Relaxed structures from a DFT study of gaseous CHFBr2; name: dibromofluoromethane

They can include metastable forms and fragments. An ion may have rearranged or come apart. Learned potentials proposed many of the starting structures.

The neutral form of CHFBr2 (2 Br, 1 C, 1 F and 1 H atoms, singlet), relaxed in ωB97X-D3(BJ):
5
pbc="F F F"
C -0.147 -0.044 -0.018
H -0.694 -0.979 -0.091
F -1.005 0.993 -0.109
Br 0.738 0 1.685
Br 1.109 0.029 -1.466

The cation of CHFBr2 (2 Br, 1 C, 1 F and 1 H atoms, charge +1, doublet), relaxed in ωB97X-D3(BJ):
5
pbc="F F F"
C -0.273 0.091 -0.033
H -1.172 -0.521 -0.083
F -0.49 1.372 -0.138
Br 0.832 -0.382 1.488
Br 1.103 -0.559 -1.234

The anion of CHFBr2 (2 Br, 1 C, 1 F and 1 H atoms, charge -1, doublet), relaxed in ωB97X-D3(BJ):
5
pbc="F F F"
C -0.228 0.13 -0.628
H -0.11 0.235 0.462
F -1.175 -0.726 -1.035
Br 0.167 0.35 2.859
Br 1.346 0.011 -1.658
